Relaxed structures: Fm-3m YSb(100) on I41/amd Mo2N(001)

1 cell of YSb(100) on 1 of Mo2N(001), with [01-1] along [100]; the film is strained by −2.8% and −2.8% in the plane and +0.7% along its normal. The learned potential PET-MAD placed the film on the substrate, for up to three pairs of terminations. DFT then relaxed up to 6 Å on each side of the interface, with the rest of the substrate held and the rest of the film rigid, and the same atoms of each slab alone.

The interface (12 Mo, 6 N, 4 Sb and 4 Y atoms), relaxed in r2SCAN+rVV10:
26
Lattice="4.2552 0 0 0 4.2552 0 0 0 35.84" pbc="T T F"
N 4.229 2.052 6.978
Mo 2.103 2.256 7.273
Mo 4.241 4.224 7.32
Mo 2.104 0.007 9.03
Mo 4.226 2.08 9.147
N 2.089 2.107 9.27
Mo 4.221 0.022 11.074
N 2.077 0.001 11.155
Mo 2.145 2.131 11.34
Mo 0.004 2.124 12.972
Mo 2.092 4.251 13.232
N 4.225 4.25 13.16
N 0.003 2.127 15.063
Mo 2.123 2.127 15.162
Mo 4.158 4.251 15.267
Mo 2.054 4.25 16.994
Mo 3.959 2.123 17.105
N 1.853 2.121 17.227
Sb 3.909 4.247 19.2
Y 1.761 2.119 19.596
Y 3.887 4.245 22.547
Sb 1.757 2.117 22.619
Sb 3.889 4.246 25.64
Y 1.763 2.117 25.728
Y 3.887 4.248 28.643
Sb 1.76 2.119 28.936

The strained slab of Fm-3m YSb(100) alone (4 Sb and 4 Y atoms), relaxed in r2SCAN+rVV10:
8
Lattice="4.2552 0 0 0 4.2552 0 0 0 23.04" pbc="T T F"
Sb 4.072 0.008 6.711
Y 1.945 2.135 6.967
Y 4.072 0.008 9.901
Sb 1.945 2.135 10.002
Sb 4.073 0.006 13.024
Y 1.947 2.133 13.113
Y 4.071 0.008 16.028
Sb 1.944 2.135 16.321
